Relaxed surfaces of InGa7As8 (F-43m)

Miller indices refer to the conventional cell with roughly a = 11.6 Å. A slab's termination, or an adsorbate's site, needn't be the most stable one. Unless it was free, the lattice is the bulk crystal's, which may come from another functional.

A (110) slab (24 As, 21 Ga and 3 In atoms), relaxed in r2SCAN+rVV10 with the first 16 atoms held:
48
Lattice="8.065 0 0 0 11.4057 0 0 0 24.5011" pbc="T T F"
As 4.033 4.221 11.203
Ga 2.016 2.851 11.282
Ga 6.049 2.851 11.282
As 0 4.277 11.282
Ga 2.016 8.554 11.282
Ga 6.049 8.554 11.282
As 4.033 9.98 11.282
As 0 9.924 11.362
Ga 0 0 13.299
Ga 4.033 0 13.299
As 2.016 1.426 13.299
As 6.049 1.426 13.299
Ga 0 5.703 13.299
In 4.033 5.703 13.299
As 1.936 7.185 13.299
As 6.129 7.185 13.299
As 0 9.922 6.848
As 4.033 4.511 7.009
As 0 4.454 7.079
As 4.033 10.106 7.089
Ga 2.047 3.3 7.708
Ga 6.018 3.3 7.708
Ga 2.019 8.871 7.684
Ga 6.046 8.871 7.684
In 0 11.312 9.112
Ga 0 5.664 9.231
Ga 4.033 5.666 9.195
Ga 4.033 11.367 9.217
As 2.09 1.449 9.26
As 5.975 1.449 9.26
As 2.016 7.08 9.313
As 6.049 7.08 9.313
As 0 4.219 15.285
As 0 9.925 15.261
As 4.033 9.959 15.298
Ga 2.012 2.78 15.396
Ga 6.053 2.78 15.396
As 4.033 4.165 15.402
Ga 2.009 8.533 15.358
Ga 6.056 8.533 15.358
Ga 0 6.088 16.821
Ga 4.033 0.4 16.876
Ga 4.033 6.08 16.855
In 0 0.379 17.032
As 2.013 7.275 17.481
As 6.052 7.275 17.481
As 2.137 1.679 17.608
As 5.928 1.679 17.608

A (110) slab (24 As, 21 Ga and 3 In atoms), relaxed in r2SCAN+rVV10:
48
Lattice="8.065 0 0 0 11.4057 0 0 0 26.5971" pbc="T T F"
As 0 9.885 6.855
As 4.033 10.083 7.111
Ga 2.019 8.929 7.693
Ga 6.046 8.929 7.693
In 0 0.112 9.033
As 2.122 1.604 8.959
As 5.943 1.604 8.959
Ga 4.033 0.106 9.206
As 2.018 7.057 9.297
As 6.047 7.057 9.297
Ga 0 5.829 9.789
Ga 4.033 5.811 9.764
Ga 2 2.558 11.153
Ga 6.065 2.558 11.153
As 4.033 3.979 11.249
As 0 9.96 11.231
As 4.033 9.969 11.225
As 0 4.051 11.362
Ga 2.006 8.587 11.35
Ga 6.059 8.587 11.35
As 2.015 1.309 13.299
As 6.05 1.309 13.299
Ga 0 5.605 13.299
In 4.033 5.592 13.299
As 1.934 7.11 13.299
As 6.131 7.11 13.299
Ga 0 11.291 13.299
Ga 4.033 11.293 13.299
As 0 4.051 15.235
Ga 2.006 8.587 15.247
Ga 6.059 8.587 15.247
As 4.033 3.979 15.348
Ga 2 2.558 15.444
Ga 6.065 2.558 15.444
As 0 9.96 15.367
As 4.033 9.969 15.372
Ga 0 5.829 16.808
Ga 4.033 5.811 16.833
As 2.018 7.057 17.3
As 6.047 7.057 17.3
Ga 4.033 0.106 17.391
In 0 0.112 17.564
As 2.122 1.604 17.638
As 5.943 1.604 17.638
Ga 2.019 8.929 18.904
Ga 6.046 8.929 18.904
As 4.033 10.083 19.486
As 0 9.885 19.742

A (100) slab (16 As, 14 Ga and 2 In atoms), relaxed in r2SCAN+rVV10:
32
Lattice="8.065 0 0 0 8.065 0 0 0 25.7457" pbc="T T F"
As 2.16 0.229 8.306
Ga 5.98 2.057 8.324
Ga 2.085 6.008 8.324
As 5.905 7.836 8.306
As 2.004 3.735 8.581
As 6.061 4.33 8.581
In 0 0 9.883
Ga 4.033 0 9.969
Ga 0 4.033 10.087
Ga 4.033 4.033 10.061
As 4.033 1.992 11.447
As 4.032 6.073 11.447
As -0.001 2.048 11.507
As 0.001 6.017 11.507
Ga 2.031 2.001 12.872
Ga 6.034 2.002 12.873
Ga 2.031 6.063 12.873
Ga 6.034 6.064 12.872
As 1.984 4.032 14.238
As 6.081 4.033 14.238
As 2.041 0 14.299
As 6.024 0 14.299
Ga 0 0 15.684
Ga 0 4.033 15.659
Ga 4.033 0 15.776
In 4.033 4.033 15.863
As 7.768 2.029 17.164
As 0.297 6.036 17.164
Ga 1.976 1.948 17.422
As 4.261 1.872 17.439
Ga 6.089 6.117 17.422
As 3.804 6.193 17.439

A (110) slab (40 As, 35 Ga and 5 In atoms), relaxed in r2SCAN+rVV10 with the first 32 atoms held:
80
Lattice="8.065 0 0 0 11.4057 0 0 0 32.5661" pbc="T T F"
Ga 0 0 13.299
Ga 4.033 0 13.299
As 2.016 1.426 13.299
As 6.049 1.426 13.299
Ga 0 5.703 13.299
In 4.033 5.703 13.299
As 1.936 7.185 13.299
As 6.129 7.185 13.299
As 0 9.924 15.235
Ga 2.016 2.851 15.315
Ga 6.049 2.851 15.315
As 0 4.277 15.315
Ga 2.016 8.554 15.315
Ga 6.049 8.554 15.315
As 4.033 9.98 15.315
As 4.033 4.221 15.395
In 0 0 17.331
Ga 4.033 0 17.331
As 2.096 1.482 17.331
As 5.969 1.482 17.331
Ga 0 5.703 17.331
Ga 4.033 5.703 17.331
As 2.016 7.129 17.331
As 6.049 7.129 17.331
Ga 2.016 2.851 19.347
Ga 6.049 2.851 19.347
As 4.033 4.221 19.268
As 0 4.277 19.347
Ga 2.016 8.554 19.347
Ga 6.049 8.554 19.347
As 4.033 9.98 19.347
As 0 9.924 19.427
As 0 9.886 6.808
As 4.033 4.565 6.999
As 0 4.497 7.091
As 4.033 10.098 7.091
Ga 2.055 3.35 7.707
Ga 6.01 3.35 7.707
Ga 2.017 8.868 7.699
Ga 6.048 8.868 7.699
In 0 11.36 9.008
As 2.094 1.475 9.236
As 5.971 1.475 9.236
Ga 4.033 5.695 9.201
Ga 4.033 11.385 9.201
Ga 0 5.69 9.253
As 2.016 7.105 9.356
As 6.049 7.105 9.356
As 4.033 4.212 11.175
Ga 2.006 2.837 11.29
Ga 6.059 2.837 11.29
As 0 4.277 11.289
Ga 2.003 8.599 11.323
Ga 6.062 8.599 11.323
As 0 10.005 11.276
As 4.033 10.01 11.279
Ga 4.033 0.018 21.332
Ga 0 5.715 21.337
Ga 0 0.009 21.358
As 2.015 1.442 21.38
As 6.05 1.442 21.38
In 4.033 5.698 21.371
As 1.939 7.206 21.378
As 6.126 7.206 21.378
As 0 4.237 23.339
As 0 9.946 23.33
As 4.033 9.984 23.346
Ga 2.01 8.559 23.433
Ga 6.056 8.559 23.433
Ga 2.01 2.799 23.477
Ga 6.056 2.799 23.477
As 4.033 4.178 23.482
Ga 4.033 0.419 24.934
Ga 0 6.107 24.878
Ga 4.033 6.101 24.921
In 0 0.394 25.105
As 2.012 7.291 25.548
As 6.053 7.291 25.548
As 2.137 1.691 25.684
As 5.928 1.691 25.684
